Relaxed structures: Fd-3m ZrMo2(110) on R-3c LaAlO3(10-14)

1 cell of ZrMo2(110) on 1 of LaAlO3(10-14), with [1-10] along [1-210]; the film is strained by −0.3% and −0.4% in the plane and +0.2% along its normal. The learned potential PET-MAD placed the film on the substrate, for up to three pairs of terminations. DFT then relaxed up to 6 Å on each side of the interface, with the rest of the substrate held and the rest of the film rigid, and the same atoms of each slab alone.

The interface (14 Al, 14 La, 20 Mo, 42 O and 10 Zr atoms), relaxed in r2SCAN+rVV10:
100
Lattice="5.3496 0 0 0 7.5583 0 0 0 44.8" pbc="T T F"
O 1.676 3.75 6.584
O 3.669 7.53 6.587
La 2.666 1.843 7.534
La 2.683 5.625 7.534
O 0.037 1.844 7.558
O 5.315 5.625 7.556
Al 0.211 3.741 7.675
Al 5.137 7.52 7.676
O 3.907 3.704 8.685
O 1.441 7.483 8.69
O 4.159 0.001 9.186
O 1.188 3.781 9.184
La 0.007 1.851 10.289
O 2.598 1.855 10.262
Al 2.676 3.744 10.267
O 2.753 5.633 10.263
La 5.341 5.63 10.289
Al 2.672 7.523 10.269
O 4.128 3.674 11.481
O 1.222 7.453 11.483
O 3.88 0.045 11.749
O 1.469 3.824 11.75
O 0.15 1.861 12.943
La 2.675 1.861 12.943
Al 0 3.75 12.943
La 2.675 5.64 12.943
O 5.199 5.64 12.943
Al 0 7.53 12.943
O 3.937 3.647 14.203
O 1.413 7.427 14.203
O 4.087 0.081 14.353
O 1.262 3.861 14.353
La 0 1.868 15.613
O 2.524 1.868 15.613
Al 2.675 3.758 15.613
La 0 5.647 15.613
O 2.825 5.647 15.613
Al 2.675 7.537 15.613
O 4.087 3.655 16.873
O 1.262 7.434 16.873
O 3.937 0.089 17.023
O 1.413 3.868 17.023
O 0.15 1.875 18.283
La 2.675 1.875 18.283
Al 0 3.765 18.283
La 2.675 5.654 18.283
O 5.199 5.654 18.283
Al 0 7.544 18.283
O 3.922 3.704 19.532
O 1.453 7.435 19.495
O 4.122 0.058 19.747
O 1.246 3.874 19.724
O 2.563 1.882 20.881
La 5.348 5.673 20.932
Al 2.651 0.024 20.963
La 5.347 1.891 20.957
Al 2.676 3.744 20.967
O 2.775 5.666 21.015
O 1.146 0.017 22.091
O 4.095 3.632 22.197
O 3.863 0.143 22.503
O 1.431 3.76 22.454
O 5.241 5.66 23.452
Al 5.284 3.816 23.597
La 2.705 5.664 23.572
Al 0.036 7.537 23.627
La 2.646 1.889 23.765
O 0.085 1.919 23.871
O 1.608 7.437 24.55
O 3.911 3.705 24.903
Zr 5.263 2.383 26.273
Mo 1.31 7.151 26.494
Zr 2.689 4.255 26.567
Mo 4.038 7.107 26.646
Mo 2.633 1.432 27.718
Mo 5.325 5.23 27.791
Zr 5.321 0.536 29.117
Mo 1.295 3.323 29.079
Mo 3.978 3.328 29.089
Zr 2.649 6.186 29.151
Mo 2.649 1.461 30.467
Mo 5.316 5.229 30.471
Zr 5.323 2.412 31.804
Zr 2.649 4.301 31.804
Mo 1.311 7.136 31.804
Mo 3.986 7.135 31.803
Mo 2.65 1.466 33.148
Mo 5.323 5.247 33.149
Zr 5.325 0.523 34.493
Mo 1.314 3.356 34.467
Mo 3.989 3.356 34.469
Zr 2.65 6.192 34.495
Mo 2.654 1.482 35.809
Mo 5.328 5.23 35.81
Zr 5.329 2.421 37.087
Zr 2.656 4.291 37.09
Mo 1.318 7.131 37.175
Mo 3.993 7.133 37.173
Mo 2.661 1.45 38.258
Mo 5.336 5.255 38.265

The strained slab of Fd-3m ZrMo2(110) alone (20 Mo and 10 Zr atoms), relaxed in r2SCAN+rVV10:
30
Lattice="5.3496 0 0 0 7.5583 0 0 0 25.6" pbc="T T F"
Mo 4.047 7.109 6.931
Mo 1.384 7.294 6.935
Zr 5.338 2.438 6.962
Zr 2.664 4.41 6.961
Mo 2.65 1.512 8.15
Mo 5.329 5.341 8.147
Zr 5.32 0.575 9.494
Mo 1.29 3.441 9.489
Mo 3.966 3.412 9.49
Zr 2.648 6.278 9.494
Mo 2.639 1.535 10.872
Mo 5.315 5.316 10.871
Zr 5.317 2.481 12.189
Zr 2.642 4.371 12.188
Mo 1.304 7.205 12.189
Mo 3.98 7.204 12.188
Mo 2.643 1.535 13.532
Mo 5.316 5.316 13.534
Zr 5.319 0.592 14.877
Mo 1.308 3.426 14.852
Mo 3.982 3.426 14.854
Zr 2.643 6.262 14.88
Mo 2.647 1.551 16.194
Mo 5.322 5.299 16.194
Zr 5.323 2.491 17.471
Zr 2.65 4.36 17.474
Mo 1.312 7.2 17.56
Mo 3.986 7.202 17.557
Mo 2.655 1.52 18.642
Mo 5.329 5.324 18.649

The interface (14 Al, 14 La, 20 Mo, 42 O and 10 Zr atoms), relaxed in r2SCAN+rVV10:
100
Lattice="5.3496 0 0 0 7.5583 0 0 0 44.8" pbc="T T F"
O 4.331 3.742 6.536
O 4.316 7.544 6.58
O 2.484 1.871 7.444
La 5.292 1.87 7.537
O 2.603 5.635 7.504
La 5.268 5.641 7.502
Al 2.841 3.738 7.627
Al 2.821 7.549 7.649
O 1.249 7.492 8.726
O 1.307 3.794 8.802
O 3.873 0.053 9.12
O 3.935 3.668 9.053
Al 5.344 3.751 10.243
La 2.647 5.626 10.241
O 5.26 5.645 10.223
Al 0.007 7.535 10.242
O 0.126 1.863 10.262
La 2.646 1.879 10.287
O 1.434 7.44 11.484
O 4.011 3.67 11.597
O 1.331 3.849 11.587
O 4.123 0.06 11.705
La 0 1.868 12.918
O 2.524 1.868 12.918
Al 2.675 3.758 12.918
La 0 5.647 12.918
O 2.825 5.647 12.918
Al 2.675 7.537 12.918
O 4.087 3.655 14.178
O 1.262 7.434 14.178
O 3.937 0.089 14.328
O 1.413 3.868 14.328
O 0.15 1.875 15.588
La 2.675 1.875 15.588
Al 0 3.765 15.588
La 2.675 5.654 15.588
O 5.199 5.654 15.588
Al 0 7.544 15.588
O 3.937 3.662 16.847
O 1.413 7.441 16.847
O 4.087 0.096 16.997
O 1.262 3.875 16.997
La 0 1.882 18.257
O 2.524 1.882 18.257
Al 2.675 3.772 18.257
La 0 5.662 18.257
O 2.825 5.662 18.257
Al 2.675 7.551 18.257
O 4.123 3.713 19.476
O 1.273 7.435 19.533
O 3.939 0.057 19.673
O 1.448 3.889 19.718
O 0.138 1.893 20.819
La 2.661 1.89 20.898
La 2.677 5.671 20.901
Al 0.007 0.037 20.95
Al 5.332 3.739 20.955
O 5.26 5.664 20.991
O 3.822 3.644 22.075
O 1.411 0.012 22.236
O 4.104 0.183 22.341
O 1.187 3.749 22.493
Al 2.732 0.069 23.513
O 2.792 5.686 23.469
Al 2.722 3.736 23.587
La 5.328 5.631 23.567
La 0.034 1.849 23.907
O 2.549 1.875 23.852
O 4.256 3.749 24.582
O 3.97 7.55 25.043
Mo 2.386 6.011 25.62
Zr 2.664 1.275 26.506
Mo 4.071 4.011 26.611
Mo 1.314 4.124 26.706
Zr 5.259 6.936 26.71
Mo 5.335 2.228 27.864
Mo 2.669 5.986 28.141
Mo 1.33 0.345 29.327
Mo 4.017 0.338 29.322
Zr 2.703 3.104 29.325
Zr 0.002 5.003 29.361
Mo 0.012 2.166 30.676
Mo 2.693 5.943 30.71
Zr 2.695 1.22 32.032
Mo 1.358 4.055 32.031
Mo 4.032 4.054 32.032
Zr 0.02 6.889 32.032
Mo 0.021 2.153 33.357
Mo 2.694 5.959 33.357
Mo 1.344 0.284 34.709
Mo 4.052 0.283 34.707
Zr 2.696 3.088 34.728
Zr 0.022 4.959 34.687
Mo 2.703 5.885 35.969
Mo 0.024 2.12 36.173
Zr 2.699 1.084 37.303
Mo 1.315 3.899 37.337
Mo 4.08 3.899 37.339
Zr 0.028 6.7 37.302
Mo 2.695 5.735 38.366

The strained slab of Fd-3m ZrMo2(110) alone (20 Mo and 10 Zr atoms), relaxed in r2SCAN+rVV10:
30
Lattice="5.3496 0 0 0 7.5583 0 0 0 25.92" pbc="T T F"
Mo 2.722 5.907 6.544
Mo 1.358 4.075 7.608
Mo 4.085 4.075 7.607
Zr 2.722 1.247 7.666
Zr 0.046 6.867 7.689
Mo 0.047 2.285 8.848
Mo 2.721 6.016 9.011
Zr 2.721 3.17 10.248
Mo 1.376 0.353 10.278
Mo 4.067 0.353 10.278
Zr 0.046 5.032 10.269
Mo 0.047 2.217 11.613
Mo 2.721 5.98 11.644
Zr 2.721 1.27 12.957
Mo 1.384 4.105 12.956
Mo 4.058 4.105 12.958
Zr 0.047 6.939 12.957
Mo 0.048 2.203 14.283
Mo 2.721 6.009 14.283
Mo 1.371 0.334 15.634
Mo 4.079 0.334 15.632
Zr 0.048 5.01 15.613
Zr 2.723 3.138 15.654
Mo 2.73 5.936 16.894
Mo 0.05 2.17 17.098
Zr 2.726 1.135 18.228
Zr 0.054 6.751 18.227
Mo 1.342 3.949 18.263
Mo 4.106 3.949 18.264
Mo 2.722 5.786 19.291

The interface (14 Al, 14 La, 20 Mo, 42 O and 10 Zr atoms), relaxed in r2SCAN+rVV10:
100
Lattice="5.3496 0 0 0 7.5583 0 0 0 44.8" pbc="T T F"
O 1.676 3.75 6.553
O 3.669 7.53 6.555
O 0.037 1.844 7.526
La 2.666 1.843 7.503
La 2.683 5.625 7.503
O 5.315 5.625 7.524
Al 0.211 3.741 7.644
Al 5.137 7.52 7.645
O 3.907 3.704 8.654
O 1.441 7.483 8.659
O 4.159 0.001 9.155
O 1.188 3.781 9.153
O 2.598 1.855 10.231
Al 2.676 3.744 10.236
O 2.753 5.633 10.231
Al 2.672 7.523 10.237
La 0.007 1.851 10.257
La 5.341 5.63 10.257
O 4.128 3.674 11.45
O 1.222 7.453 11.451
O 3.88 0.045 11.718
O 1.469 3.824 11.718
O 0.15 1.861 12.912
La 2.675 1.861 12.912
Al 0 3.75 12.912
La 2.675 5.64 12.912
O 5.199 5.64 12.912
Al 0 7.53 12.912
O 3.937 3.647 14.172
O 1.413 7.427 14.172
O 4.087 0.081 14.322
O 1.262 3.861 14.322
La 0 1.868 15.582
O 2.524 1.868 15.582
Al 2.675 3.758 15.582
La 0 5.647 15.582
O 2.825 5.647 15.582
Al 2.675 7.537 15.582
O 4.087 3.655 16.841
O 1.262 7.434 16.841
O 3.937 0.089 16.992
O 1.413 3.868 16.992
O 0.15 1.875 18.251
La 2.675 1.875 18.251
Al 0 3.765 18.251
La 2.675 5.654 18.251
O 5.199 5.654 18.251
Al 0 7.544 18.251
O 3.913 3.665 19.487
O 1.448 7.486 19.468
O 4.122 0.085 19.713
O 1.235 3.829 19.701
O 2.772 5.665 20.846
La 0.005 1.881 20.895
Al 2.683 3.8 20.936
La 5.341 5.681 20.902
Al 2.655 7.519 20.943
O 2.598 1.877 20.968
O 4.135 3.792 22.126
O 1.153 7.465 22.072
O 1.472 3.9 22.424
O 3.873 7.506 22.484
O 0.07 1.917 23.474
Al 5.32 3.834 23.489
La 2.652 1.85 23.568
Al 0.046 7.51 23.612
O 5.32 5.637 23.788
La 2.693 5.651 23.822
O 1.612 7.54 24.557
O 3.878 3.727 24.866
Mo 5.213 2.215 25.656
Zr 5.266 5.055 26.493
Mo 1.42 0.243 26.586
Mo 4.043 0.302 26.685
Zr 2.627 3.167 26.71
Mo 2.648 6.018 27.84
Mo 0.009 2.223 28.116
Zr 2.683 1.248 29.341
Mo 1.341 4.149 29.316
Mo 3.994 4.15 29.312
Zr 0.018 6.912 29.305
Mo 0.012 2.197 30.681
Mo 2.69 5.979 30.658
Mo 1.35 0.3 32.009
Mo 4.026 0.301 32.008
Zr 2.688 3.135 32.008
Zr 0.013 5.024 32.009
Mo 0.013 2.205 33.334
Mo 2.689 5.957 33.334
Zr 2.69 1.205 34.664
Mo 1.37 4.088 34.684
Mo 4.012 4.088 34.686
Zr 0.014 6.892 34.705
Mo 0.021 2.132 35.945
Mo 2.691 5.924 36.149
Mo 1.398 0.145 37.315
Mo 3.983 0.145 37.314
Zr 2.695 2.947 37.278
Zr 0.017 4.889 37.279
Mo 0.013 1.981 38.342
